Relaxed structures from a DFT study of interstitial H at the intrinsic stacking fault on (111) in AlN (F-43m)

They can include metastable forms and reference structures, such as a clean host or a free molecule. Learned potentials proposed many of the starting structures, and made any amorphous part.

A guest at one site (Al132HN132, charge +1), relaxed in r2SCAN:
265
Lattice="9.2705 -5.3523 0 0 10.7047 0 0 0 27.7095" pbc="T T T"
Al 4.635 -2.677 0.023
Al 7.723 -2.676 0.023
Al 3.089 -0.014 0.026
Al 6.187 -0.004 0.028
Al 9.269 0.002 0.023
Al 1.532 2.684 0.026
Al 4.647 2.684 0.026
Al 7.726 2.677 0.023
Al 9.262 5.349 0.028
Al 3.089 5.361 0.028
Al 6.18 5.354 0.023
Al 1.544 8.028 0.023
N 4.634 -2.676 1.909
N 7.725 -2.675 1.909
N 0.001 0.002 1.909
N 3.089 0.001 1.905
N 6.178 0.002 1.909
N 9.269 0 1.909
N 1.545 2.676 1.905
N 4.634 2.676 1.905
N 7.725 2.677 1.909
N 3.089 5.351 1.909
N 6.18 5.353 1.909
N 1.545 8.029 1.909
Al 6.18 -3.568 2.547
Al 9.269 -3.567 2.548
Al 4.634 -0.893 2.548
Al 7.725 -0.892 2.548
Al 3.089 1.785 2.546
Al 6.181 1.785 2.548
Al 1.543 4.461 2.548
Al 4.636 4.461 2.548
Al 7.725 4.461 2.548
Al -0.001 7.137 2.547
Al 3.089 7.137 2.548
Al 1.544 9.812 2.548
N 6.18 -3.568 4.434
N 1.545 -0.891 4.434
N 4.634 -0.891 4.434
N 7.724 -0.891 4.434
N 0 1.785 4.434
N 3.089 1.785 4.432
N 6.179 1.785 4.434
N 1.544 4.46 4.434
N 4.635 4.46 4.434
N 7.725 4.461 4.434
N -0.001 7.137 4.434
N 3.089 7.136 4.434
Al 7.725 -4.459 5.07
Al 3.089 -1.784 5.07
Al 6.179 -1.784 5.07
Al 9.269 -1.783 5.07
Al 1.545 0.893 5.069
Al 4.634 0.893 5.069
Al 7.725 0.893 5.07
Al 3.089 3.569 5.069
Al 6.18 3.569 5.07
Al 1.544 6.245 5.07
Al 4.635 6.245 5.07
Al 0 8.921 5.07
N 7.725 -4.46 6.959
N 3.09 -1.784 6.959
N 6.179 -1.784 6.959
N 1.545 0.893 6.959
N 4.634 0.893 6.959
N 7.725 0.893 6.959
N -0.001 3.569 6.959
N 3.089 3.569 6.959
N 6.18 3.569 6.959
N 1.544 6.245 6.959
N 4.635 6.245 6.959
N 0 8.921 6.959
Al 4.635 -2.676 7.591
Al 7.725 -2.676 7.591
Al -0.001 0.001 7.591
Al 3.09 0 7.591
Al 6.18 0.001 7.591
Al 1.544 2.677 7.591
Al 4.635 2.677 7.591
Al 7.725 2.677 7.591
Al -0.001 5.353 7.591
Al 3.09 5.353 7.591
Al 6.18 5.353 7.591
Al 1.544 8.029 7.591
N 4.635 -2.676 9.484
N 7.725 -2.676 9.484
N -0.001 0 9.484
N 3.09 0 9.484
N 6.18 0 9.484
N 1.544 2.677 9.484
N 4.635 2.677 9.484
N 7.725 2.677 9.484
N -0.001 5.353 9.484
N 3.09 5.353 9.484
N 6.18 5.353 9.484
N 1.544 8.029 9.484
Al 6.18 -3.568 10.112
Al 1.544 -0.892 10.112
Al 4.635 -0.892 10.112
Al 7.725 -0.892 10.112
Al -0.001 1.785 10.112
Al 3.09 1.785 10.112
Al 6.18 1.785 10.112
Al 1.544 4.461 10.112
Al 4.635 4.461 10.112
Al 7.725 4.461 10.112
Al -0.001 7.137 10.112
Al 3.09 7.137 10.112
N 6.18 -3.568 12.008
N 1.544 -0.891 12.007
N 4.635 -0.891 12.007
N 7.725 -0.892 12.007
N 0 1.785 12.007
N 3.09 1.785 12.007
N 6.18 1.785 12.007
N 1.545 4.461 12.007
N 4.635 4.461 12.007
N 7.725 4.461 12.007
N -0.001 7.137 12.008
N 3.09 7.137 12.007
Al 7.725 -4.46 12.632
Al 3.09 -1.783 12.632
Al 6.18 -1.783 12.632
Al 1.545 0.893 12.632
Al 4.634 0.893 12.632
Al 7.725 0.892 12.632
Al 0 3.569 12.632
Al 3.09 3.568 12.632
Al 6.18 3.569 12.632
Al 1.545 6.245 12.632
Al 4.634 6.245 12.632
Al -0.001 8.921 12.632
N 7.725 -4.46 14.52
N 3.09 -1.783 14.52
N 6.18 -1.783 14.52
N 1.545 0.893 14.52
N 4.634 0.893 14.52
N 7.724 0.892 14.52
N 0 3.568 14.52
N 3.09 3.568 14.52
N 6.179 3.568 14.52
N 1.545 6.244 14.52
N 4.634 6.244 14.52
N 0 8.921 14.52
Al 6.18 -3.568 15.129
Al 1.545 -0.891 15.131
Al 4.635 -0.891 15.131
Al 7.725 -0.892 15.13
Al 0 1.784 15.131
Al 3.09 1.785 15.132
Al 6.179 1.784 15.131
Al 1.545 4.46 15.131
Al 4.634 4.46 15.131
Al 7.724 4.46 15.13
Al -0.001 7.137 15.129
Al 3.09 7.138 15.13
N 6.18 -3.568 17.019
N 1.544 -0.89 17.023
N 4.635 -0.89 17.023
N 7.727 -0.893 17.021
N 0 1.784 17.023
N 3.09 1.784 17.025
N 6.179 1.784 17.023
N 1.546 4.46 17.023
N 4.634 4.46 17.023
N 7.723 4.46 17.021
N -0.001 7.137 17.019
N 3.09 7.139 17.021
Al 7.724 -4.46 17.626
Al 3.09 -1.782 17.63
Al 6.18 -1.784 17.626
Al 1.545 0.893 17.632
Al 4.634 0.893 17.632
Al 7.725 0.892 17.626
Al 0.001 3.568 17.63
Al 3.09 3.568 17.632
Al 6.178 3.568 17.63
Al 9.269 3.568 17.626
Al 1.545 6.245 17.626
Al 4.635 6.245 17.626
N 7.725 -4.46 19.53
N 3.09 -1.779 19.537
N 6.18 -1.784 19.53
N 1.546 0.893 19.541
N 4.633 0.893 19.541
N 7.725 0.892 19.53
N 0.003 3.566 19.537
N 3.09 3.567 19.541
N 6.176 3.566 19.537
N 9.27 3.569 19.53
N 1.545 6.245 19.53
N 4.634 6.245 19.53
Al 4.636 -2.677 20.145
Al 7.724 -2.676 20.145
Al 6.182 -0.001 20.147
Al 7.726 2.676 20.145
Al -0.001 5.354 20.145
Al 3.09 5.356 20.147
Al 6.18 5.354 20.145
Al 9.267 5.351 20.147
Al 1.543 8.028 20.145
Al 3.09 0.001 20.154
Al 1.545 2.676 20.154
Al 4.634 2.676 20.154
N 7.724 -2.674 22.048
N 9.268 0.001 22.048
N 7.726 2.678 22.048
N 6.181 5.353 22.048
N 1.545 8.027 22.048
N 4.634 8.027 22.048
N 9.269 -5.352 22.051
N 3.089 0.009 22.081
N 6.18 0 22.051
N 1.551 2.673 22.081
N 4.628 2.672 22.081
N 3.09 5.353 22.051
Al 3.089 1.785 22.645
Al 6.18 -3.568 22.666
Al 9.256 -3.571 22.666
Al 4.644 -0.902 22.666
Al 7.726 -0.892 22.67
Al 6.193 1.782 22.666
Al 1.54 4.474 22.666
Al 4.639 4.474 22.666
Al 7.724 4.46 22.67
Al -0.001 7.137 22.666
Al 3.09 7.138 22.67
Al 1.535 9.803 22.666
N 6.18 -3.568 24.566
N 9.248 -3.566 24.565
N 4.643 -0.911 24.565
N 7.726 -0.892 24.57
N 6.201 1.787 24.565
N 1.532 4.478 24.565
N 4.647 4.478 24.565
N 7.724 4.46 24.57
N -0.001 7.137 24.566
N 3.089 7.138 24.57
N 1.536 9.794 24.565
N 3.09 1.785 24.69
Al 6.194 -1.799 25.203
Al 9.264 -1.78 25.204
Al 1.419 0.82 25.203
Al 4.76 0.82 25.203
Al 7.746 0.887 25.203
Al 6.186 3.572 25.204
Al 9.255 3.553 25.203
Al 3.09 3.714 25.203
Al 7.704 6.24 25.203
Al 1.538 6.265 25.203
Al 4.641 6.265 25.203
Al 3.09 8.914 25.204
H 3.089 1.785 25.728
N 7.726 -4.459 27.093
N 6.179 -1.783 27.093
N 9.268 -1.783 27.092
N 1.548 0.894 27.078
N 4.631 0.894 27.078
N 7.724 0.893 27.093
N 3.089 3.565 27.078
N 6.182 3.57 27.092
N 1.544 6.244 27.093
N 4.635 6.244 27.093
N 0 8.922 27.093
N 3.089 8.919 27.092

A guest at one site (Al132HN132, charge +1), relaxed in r2SCAN:
265
Lattice="9.2705 -5.3523 0 0 10.7047 0 0 0 27.7095" pbc="T T T"
Al 7.715 -2.672 0.008
Al 3.093 -0.015 0.006
Al 6.173 -0.005 0.01
Al 9.264 -0.005 0.012
Al 1.535 2.683 0.006
Al 4.628 2.67 0.012
Al 7.713 2.661 0.003
Al 3.084 5.345 0.01
Al 6.163 5.346 0.003
Al 1.545 8.014 0.008
Al 4.629 8.023 0.012
H 0.927 0.533 1.496
N 4.634 -2.676 1.912
N 7.71 -2.662 1.913
N 3.077 -0.005 1.916
N 6.179 0.012 1.91
N 0.092 0.051 1.88
N 1.536 2.664 1.916
N 4.64 2.677 1.911
N 7.747 2.695 1.906
N 0.001 5.348 1.912
N 3.101 5.342 1.91
N 6.209 5.359 1.906
N 1.551 8.005 1.913
Al 6.173 -3.561 2.549
Al 4.647 -0.891 2.546
Al 7.718 -0.872 2.547
Al 6.186 1.792 2.543
Al 7.71 4.449 2.548
Al 1.553 4.467 2.546
Al 4.646 4.458 2.543
Al 0.004 7.123 2.549
Al 3.106 7.116 2.547
Al 9.234 -3.448 2.614
Al 3.102 1.789 2.555
Al 1.633 9.718 2.614
N 6.187 -3.566 4.437
N 4.642 -0.889 4.435
N 7.732 -0.888 4.437
N 3.097 1.786 4.438
N 6.192 1.792 4.432
N 1.553 4.462 4.435
N 4.65 4.464 4.432
N 7.754 4.475 4.416
N 0.007 7.138 4.437
N 3.098 7.137 4.437
N 1.558 -0.898 4.46
N 0.003 1.795 4.46
Al 7.726 -4.452 5.085
Al 3.113 -1.791 5.093
Al 6.188 -1.781 5.076
Al 1.558 0.898 5.084
Al 4.647 0.896 5.074
Al 7.732 0.895 5.077
Al 0.007 3.588 5.093
Al 3.101 3.573 5.074
Al 6.192 3.573 5.069
Al 1.553 6.246 5.076
Al 4.643 6.245 5.077
Al 0.009 8.914 5.085
N 7.732 -4.459 6.964
N 3.1 -1.784 6.97
N 6.188 -1.783 6.962
N 1.552 0.894 6.964
N 4.644 0.895 6.959
N 7.732 0.894 6.962
N 0.007 3.573 6.97
N 3.098 3.571 6.959
N 6.192 3.573 6.954
N 1.551 6.247 6.962
N 4.642 6.246 6.962
N 0.006 8.923 6.964
Al 4.645 -2.677 7.604
Al 7.732 -2.674 7.603
Al 0.007 0.002 7.602
Al 3.1 0.003 7.602
Al 6.187 0.001 7.599
Al 1.554 2.68 7.602
Al 4.644 2.679 7.595
Al 7.731 2.677 7.601
Al 0.006 5.358 7.604
Al 3.097 5.354 7.599
Al 6.186 5.354 7.601
Al 1.552 8.029 7.603
N 4.641 -2.676 9.489
N 7.731 -2.676 9.488
N 0.006 0.001 9.487
N 3.096 0.001 9.487
N 6.185 0 9.486
N 1.551 2.677 9.487
N 4.642 2.678 9.482
N 7.73 2.677 9.486
N 0.005 5.354 9.489
N 3.095 5.353 9.486
N 6.186 5.353 9.486
N 1.55 8.03 9.488
Al 6.186 -3.568 10.122
Al 1.551 -0.891 10.122
Al 4.641 -0.892 10.122
Al 7.73 -0.891 10.122
Al 0.006 1.785 10.122
Al 3.097 1.786 10.12
Al 6.185 1.785 10.12
Al 1.55 4.462 10.122
Al 4.64 4.461 10.12
Al 7.73 4.461 10.121
Al 0.004 7.138 10.122
Al 3.095 7.137 10.122
N 6.184 -3.569 12.01
N 1.548 -0.892 12.01
N 4.638 -0.893 12.01
N 7.728 -0.893 12.01
N 0.003 1.784 12.01
N 3.094 1.784 12.009
N 6.183 1.784 12.009
N 1.548 4.46 12.01
N 4.638 4.46 12.009
N 7.729 4.46 12.01
N 0.003 7.136 12.01
N 3.093 7.136 12.01
Al 7.729 -4.461 12.641
Al 3.093 -1.785 12.641
Al 6.183 -1.785 12.641
Al 1.548 0.892 12.64
Al 4.638 0.891 12.64
Al 7.728 0.892 12.641
Al 0.003 3.568 12.641
Al 3.093 3.568 12.64
Al 6.183 3.568 12.64
Al 1.548 6.244 12.641
Al 4.638 6.243 12.641
Al 0.003 8.92 12.641
N 6.181 -1.786 14.523
N 1.546 0.891 14.522
N 4.636 0.89 14.522
N 7.726 0.89 14.522
N 0.001 3.567 14.523
N 3.091 3.567 14.522
N 6.181 3.566 14.522
N 1.546 6.243 14.523
N 4.636 6.242 14.522
N 7.726 6.243 14.523
N 0.001 8.919 14.523
N 3.091 8.919 14.523
Al 4.636 -0.894 15.14
Al 7.726 -0.894 15.14
Al 0.001 1.782 15.14
Al 3.091 1.782 15.14
Al 6.181 1.782 15.14
Al 1.546 4.458 15.14
Al 4.636 4.458 15.14
Al 7.726 4.458 15.14
Al 0.001 7.135 15.14
Al 3.091 7.135 15.14
Al 6.181 7.135 15.14
Al 1.546 9.811 15.14
N 9.269 -3.571 17.025
N 4.634 -0.895 17.025
N 7.724 -0.895 17.025
N 3.089 1.781 17.025
N 6.179 1.781 17.025
N 9.269 1.781 17.025
N 1.544 4.457 17.025
N 4.634 4.457 17.025
N 7.724 4.457 17.025
N 3.089 7.134 17.025
N 6.179 7.133 17.025
N 1.544 9.81 17.025
Al 6.179 -1.787 17.639
Al 9.269 -1.788 17.638
Al 1.544 0.889 17.639
Al 4.634 0.889 17.639
Al 7.724 0.889 17.639
Al 3.089 3.565 17.639
Al 6.179 3.565 17.639
Al 9.269 3.565 17.638
Al 1.544 6.241 17.639
Al 4.634 6.241 17.639
Al 7.724 6.241 17.638
Al 3.088 8.918 17.638
N 6.177 -1.788 19.537
N 9.267 -1.789 19.537
N 1.542 0.888 19.537
N 4.632 0.888 19.538
N 7.722 0.887 19.537
N 3.087 3.564 19.538
N 6.177 3.564 19.537
N 9.267 3.564 19.537
N 1.542 6.24 19.537
N 4.631 6.24 19.537
N 7.722 6.24 19.537
N 3.086 8.917 19.537
Al 7.722 -2.681 20.157
Al 3.087 -0.004 20.157
Al 6.177 -0.005 20.158
Al 9.267 -0.006 20.156
Al 1.542 2.672 20.157
Al 4.632 2.672 20.158
Al 7.721 2.671 20.156
Al 3.086 5.348 20.158
Al 6.176 5.348 20.156
Al 9.267 5.348 20.156
Al 1.541 8.024 20.157
Al 4.631 8.025 20.156
N 7.719 -2.682 22.058
N 3.085 -0.005 22.059
N 6.175 -0.006 22.059
N 9.265 -0.008 22.057
N 1.54 2.67 22.059
N 4.63 2.671 22.06
N 7.72 2.67 22.058
N 3.084 5.347 22.059
N 6.174 5.347 22.058
N 9.265 5.347 22.058
N 1.539 8.023 22.058
N 4.627 8.025 22.057
Al 9.265 -3.573 22.673
Al 4.629 -0.897 22.676
Al 7.719 -0.899 22.675
Al 3.085 1.779 22.675
Al 6.175 1.778 22.676
Al 9.265 1.774 22.67
Al 1.54 4.454 22.676
Al 4.629 4.455 22.676
Al 7.719 4.454 22.67
Al 3.083 7.131 22.675
Al 6.171 7.133 22.67
Al 1.54 9.807 22.673
N 9.263 -3.575 24.58
N 4.626 -0.897 24.58
N 7.717 -0.9 24.579
N 3.084 1.778 24.582
N 6.174 1.778 24.58
N 9.263 1.769 24.573
N 1.538 4.452 24.58
N 4.628 4.455 24.58
N 7.718 4.454 24.577
N 3.081 7.13 24.579
N 6.166 7.134 24.573
N 1.537 9.806 24.58
Al 6.171 -1.788 25.195
Al 9.263 -1.789 25.194
Al 1.541 0.888 25.186
Al 4.629 0.886 25.196
Al 7.717 0.882 25.195
Al 9.263 3.548 25.171
Al 3.084 3.563 25.196
Al 6.172 3.561 25.194
Al 1.539 6.235 25.195
Al 4.624 6.239 25.195
Al 7.706 6.245 25.171
Al 3.084 8.913 25.194
N 6.171 -1.789 27.1
N 9.261 -1.79 27.1
N 1.525 0.878 27.112
N 4.625 0.886 27.101
N 7.718 0.883 27.1
N 9.261 3.543 27.084
N 3.082 3.559 27.101
N 6.174 3.562 27.1
N 1.538 6.236 27.1
N 4.626 6.239 27.1
N 7.7 6.245 27.084
N 3.082 8.913 27.1
Al 9.22 5.321 27.575

A guest at one site (Al132HN132, charge +1), relaxed in r2SCAN:
265
Lattice="9.2705 -5.3523 0 0 10.7047 0 0 0 27.7095" pbc="T T T"
Al 4.636 -2.676 0.019
Al 7.726 -2.676 0.019
Al 0 0 0.019
Al 3.09 0 0.02
Al 6.181 0 0.019
Al 1.545 2.676 0.02
Al 4.635 2.676 0.02
Al 7.725 2.676 0.019
Al 0.001 5.352 0.019
Al 3.09 5.353 0.019
Al 6.18 5.352 0.019
Al 1.545 8.029 0.019
N 4.636 -2.675 1.916
N 7.726 -2.676 1.916
N 0 0 1.917
N 3.09 0 1.917
N 6.181 0 1.917
N 1.546 2.676 1.917
N 4.635 2.676 1.917
N 7.725 2.676 1.916
N 0.001 5.352 1.916
N 3.09 5.353 1.917
N 6.18 5.352 1.916
N 1.545 8.029 1.916
Al 6.181 -3.568 2.536
Al 1.545 -0.892 2.538
Al 4.636 -0.892 2.538
Al 7.726 -0.892 2.537
Al 0 1.784 2.538
Al 3.09 1.784 2.539
Al 6.18 1.784 2.538
Al 1.546 4.46 2.538
Al 4.635 4.46 2.538
Al 7.725 4.46 2.537
Al 0 7.137 2.536
Al 3.09 7.137 2.537
N 6.18 -3.568 4.436
N 1.545 -0.891 4.439
N 4.635 -0.891 4.439
N 7.727 -0.893 4.438
N 0.001 1.784 4.439
N 3.09 1.784 4.441
N 6.18 1.784 4.439
N 1.546 4.46 4.439
N 4.635 4.46 4.439
N 7.724 4.46 4.438
N 0 7.137 4.436
N 3.09 7.138 4.438
Al 7.725 -4.46 5.053
Al 3.09 -1.783 5.056
Al 6.181 -1.784 5.053
Al 1.545 0.892 5.057
Al 4.635 0.892 5.057
Al 7.726 0.892 5.053
Al 0.001 3.568 5.056
Al 3.09 3.568 5.057
Al 6.179 3.568 5.056
Al 1.545 6.245 5.053
Al 4.635 6.245 5.053
Al 0 8.92 5.053
N 7.726 -4.46 6.956
N 3.09 -1.781 6.961
N 6.18 -1.784 6.956
N 1.546 0.893 6.964
N 4.634 0.893 6.964
N 7.725 0.892 6.956
N 0.002 3.567 6.961
N 3.09 3.567 6.964
N 6.178 3.567 6.961
N 1.545 6.244 6.956
N 4.635 6.244 6.956
N 0 8.921 6.956
Al 4.636 -2.677 7.571
Al 7.724 -2.676 7.571
Al 3.09 -0.001 7.575
Al 6.183 -0.001 7.572
Al 1.544 2.677 7.575
Al 4.636 2.677 7.575
Al 7.727 2.676 7.571
Al -0.001 5.354 7.571
Al 3.09 5.355 7.572
Al 6.181 5.354 7.571
Al 9.268 5.351 7.572
Al 1.544 8.027 7.571
N 7.724 -2.674 9.473
N 0 0 9.476
N 3.09 0.006 9.498
N 6.181 0 9.476
N 9.269 0 9.473
N 1.55 2.674 9.498
N 4.631 2.674 9.498
N 7.727 2.678 9.473
N 3.09 5.353 9.476
N 6.182 5.353 9.473
N 1.546 8.027 9.473
N 4.635 8.027 9.473
Al 6.18 -3.568 10.091
Al 9.258 -3.57 10.089
Al 4.643 -0.902 10.089
Al 7.726 -0.892 10.095
Al 3.09 1.784 10.055
Al 6.193 1.782 10.089
Al 1.541 4.472 10.089
Al 4.64 4.472 10.089
Al 7.725 4.46 10.095
Al 0 7.137 10.091
Al 3.09 7.137 10.095
Al 1.537 9.803 10.089
N 6.18 -3.568 11.99
N 9.25 -3.566 11.989
N 4.644 -0.911 11.989
N 7.727 -0.893 11.995
N 6.201 1.786 11.989
N 1.533 4.477 11.989
N 4.648 4.477 11.989
N 7.724 4.46 11.995
N 0 7.137 11.99
N 3.09 7.138 11.995
N 1.537 9.794 11.989
N 3.09 1.784 12.054
Al 6.195 -1.8 12.626
Al 9.265 -1.781 12.629
Al 1.422 0.821 12.625
Al 4.759 0.821 12.625
Al 7.746 0.887 12.626
Al 6.186 3.571 12.629
Al 9.256 3.553 12.626
Al 3.09 3.711 12.625
Al 7.705 6.24 12.626
Al 1.539 6.265 12.626
Al 4.642 6.265 12.626
Al 3.09 8.915 12.629
H 3.09 1.785 13.082
N 7.727 -4.46 14.507
N 3.09 -1.783 14.508
N 6.179 -1.783 14.507
N 1.557 0.899 14.495
N 4.624 0.899 14.495
N 7.724 0.893 14.507
N 0.001 3.568 14.508
N 3.09 3.555 14.495
N 6.18 3.568 14.508
N 1.546 6.243 14.507
N 4.635 6.243 14.507
N 0.001 8.922 14.507
Al 6.181 -3.568 15.139
Al 9.266 -3.564 15.14
Al 4.634 -0.898 15.14
Al 7.725 -0.892 15.137
Al 6.185 1.789 15.14
Al 1.539 4.462 15.14
Al 4.641 4.462 15.14
Al 7.726 4.461 15.137
Al 0 7.137 15.139
Al 3.09 7.136 15.137
Al 1.547 9.807 15.14
Al 3.09 1.784 15.2
N 6.181 -3.568 17.016
N 1.545 -0.889 17.016
N 4.635 -0.889 17.016
N 7.727 -0.893 17.015
N 0.003 1.783 17.016
N 3.09 1.784 17.045
N 6.178 1.783 17.016
N 1.548 4.458 17.016
N 4.633 4.459 17.016
N 7.724 4.46 17.015
N 0 7.136 17.016
N 3.09 7.138 17.015
Al 3.09 -1.784 17.646
Al 6.182 -1.784 17.645
Al 7.727 0.891 17.645
Al 0 3.568 17.646
Al 6.18 3.568 17.646
Al 9.269 3.568 17.645
Al 1.546 6.246 17.645
Al 4.635 6.246 17.645
Al 7.725 6.243 17.645
Al 1.539 0.888 17.66
Al 4.642 0.888 17.66
Al 3.09 3.576 17.66
N 7.726 -4.461 19.532
N 3.09 -1.783 19.532
N 6.181 -1.784 19.532
N 1.544 0.891 19.54
N 4.637 0.891 19.54
N 7.726 0.892 19.532
N 0.001 3.568 19.532
N 3.09 3.57 19.54
N 6.18 3.568 19.532
N 1.546 6.245 19.532
N 4.635 6.245 19.532
N 0 8.921 19.532
Al 4.636 -2.676 20.168
Al 7.726 -2.677 20.168
Al 3.09 -0.001 20.173
Al 6.183 -0.001 20.172
Al 1.544 2.677 20.173
Al 4.636 2.677 20.173
Al 7.726 2.676 20.168
Al 0.001 5.352 20.168
Al 3.09 5.355 20.172
Al 6.18 5.352 20.168
Al 9.268 5.351 20.172
Al 1.545 8.029 20.168
N 4.636 -2.676 22.057
N 7.726 -2.676 22.057
N -0.001 -0.001 22.059
N 3.09 0 22.06
N 6.182 -0.001 22.059
N 1.545 2.676 22.06
N 4.636 2.676 22.06
N 7.725 2.676 22.057
N 0.001 5.352 22.057
N 3.09 5.353 22.059
N 6.18 5.352 22.057
N 1.545 8.029 22.057
Al 6.181 -3.568 22.689
Al 1.545 -0.892 22.691
Al 4.636 -0.892 22.691
Al 7.727 -0.893 22.69
Al 0 1.784 22.691
Al 3.09 1.784 22.692
Al 6.181 1.784 22.691
Al 1.545 4.461 22.691
Al 4.635 4.461 22.691
Al 7.725 4.46 22.69
Al 0 7.136 22.689
Al 3.09 7.138 22.69
N 6.181 -3.568 24.581
N 1.545 -0.892 24.582
N 4.636 -0.892 24.582
N 7.726 -0.892 24.581
N 0 1.784 24.582
N 3.09 1.784 24.583
N 6.181 1.784 24.582
N 1.545 4.461 24.582
N 4.635 4.461 24.582
N 7.725 4.46 24.581
N 0 7.136 24.581
N 3.09 7.137 24.581
Al 7.725 -4.461 25.209
Al 3.09 -1.784 25.21
Al 6.181 -1.784 25.209
Al 1.545 0.892 25.21
Al 4.636 0.892 25.21
Al 7.726 0.892 25.209
Al 0.001 3.568 25.21
Al 3.09 3.568 25.21
Al 6.18 3.568 25.21
Al 1.545 6.245 25.209
Al 4.635 6.245 25.209
Al 0 8.92 25.209
N 7.725 -4.46 27.104
N 3.09 -1.784 27.104
N 6.181 -1.784 27.104
N 1.545 0.892 27.105
N 4.636 0.892 27.105
N 7.726 0.892 27.104
N 0.001 3.568 27.104
N 3.09 3.568 27.105
N 6.18 3.568 27.104
N 1.545 6.245 27.104
N 4.635 6.245 27.104
N 0 8.921 27.104
